Relaxed crystal structures

CsCoCl3 (P63/mmc), relaxed in r2SCAN+U:
{"group": "P6_3/mmc", "cell": {"a": 7.273, "c": 6.034}, "sites": [["Cs", "2d", "1/3", "2/3", 0.75], ["Co", "2a", 0, 0, 0], ["Cl", "6h", 0.1547, 0.3094, 0.25]]}

CoCl2 (R-3m), relaxed in r2SCAN+U:
{"group": "R-3m", "cell": {"a": 3.577, "c": 17.984}, "sites": [["Co", "3a", 0, 0, 0], ["Cl", "6c", 0, 0, 0.2596]]}

CoMoCl5 (C2/m), relaxed in r2SCAN+U:
{"group": "C2/m", "cell": {"a": 6.284, "b": 18.045, "c": 6.377, "beta": 108.72}, "sites": [["Mo", "4g", 0, 0.0988, 0], ["Co", "4g", 0, 0.3044, 0], ["Cl", "4i", 0.2258, 0, 0.2375], ["Cl", "8j", 0.2374, 0.2007, 0.2226], ["Cl", "8j", 0.2464, 0.3942, 0.2241]]}

CoWCl5 (R3m), relaxed in r2SCAN+U:
{"group": "R3m", "cell": {"a": 7.111, "c": 28.531}, "sites": [["W", "3a", 0, 0, 0.0524], ["W", "3a", 0, 0, 0.9434], ["Co", "3a", 0, 0, 0.4101], ["Co", "3a", 0, 0, 0.2521], ["Cl", "3a", 0, 0, 0.3312], ["Cl", "9b", 0.8437, 0.1563, -0.0021], ["Cl", "9b", 0.1597, 0.8403, 0.1052], ["Cl", "9b", 0.1595, 0.8405, 0.8905]]}

WCl3 (P63/mcm), relaxed in r2SCAN+U:
{"group": "P6_3/mcm", "cell": {"a": 6.419, "c": 6.208}, "sites": [["W", "2b", 0, 0, 0], ["Cl", "6g", 0.3, 0, 0.25]]}

CoCl2 (P42/nmc), relaxed in r2SCAN+U:
{"group": "P4_2/nmc", "origin": 1, "cell": {"a": 3.708, "c": 10.964}, "sites": [["Co", "2a", 0, 0, 0], ["Cl", "4d", 0, 0.5, 0.1222]]}

Co2WCl7 (P2/c), relaxed in r2SCAN+U:
{"group": "P2/c", "cell": {"a": 12.532, "b": 7.139, "c": 6.209, "beta": 89.17}, "sites": [["Co", "2e", 0, 0.1254, 0.25], ["Co", "2e", 0, 0.6253, 0.25], ["W", "2d", 0.5, 0, 0], ["Cl", "4g", 0.1057, 0.125, 0.5801], ["Cl", "4g", 0.1059, 0.6248, 0.58], ["Cl", "4g", 0.3673, 0.1357, 0.2539], ["Cl", "2f", 0.5, 0.7301, 0.25]]}

LiCoWCl6 (P2), relaxed in r2SCAN+U:
{"group": "P2", "cell": {"a": 6.099, "b": 6.23, "c": 11.047, "beta": 90.76}, "sites": [["Li", "2e", 0.2462, 0, 0.3684], ["Co", "2e", 0.2507, 0.4996, 0.506], ["W", "2e", 0.2502, 0.0015, 0.998], ["Cl", "1a", 0, 0.3113, 0], ["Cl", "1b", 0, 0.8134, 0.5], ["Cl", "1c", 0.5, 0.6915, 0], ["Cl", "1d", 0.5, 0.1869, 0.5], ["Cl", "2e", 0.008, 0.8426, 0.1519], ["Cl", "2e", 0.0119, 0.3413, 0.3509], ["Cl", "2e", 0.4882, 0.6605, 0.3508], ["Cl", "2e", 0.4993, 0.1602, 0.1519]]}

Co2WCl7 (Pmc21), relaxed in r2SCAN+U:
{"group": "Pmc2_1", "cell": {"a": 7.412, "b": 13.143, "c": 6.182}, "sites": [["W", "2a", 0, 0.5001, 0.25], ["Co", "4c", 0.2505, 0.0849, 0.1219], ["Cl", "4c", 0.2267, 0.4279, 0.0001], ["Cl", "2a", 0, 0.647, -0.0002], ["Cl", "2a", 0, 0.1704, 0.0064], ["Cl", "2b", 0.5, 0.1724, 0.0098], ["Cl", "4c", 0.2504, 0.9222, -0.0077]]}
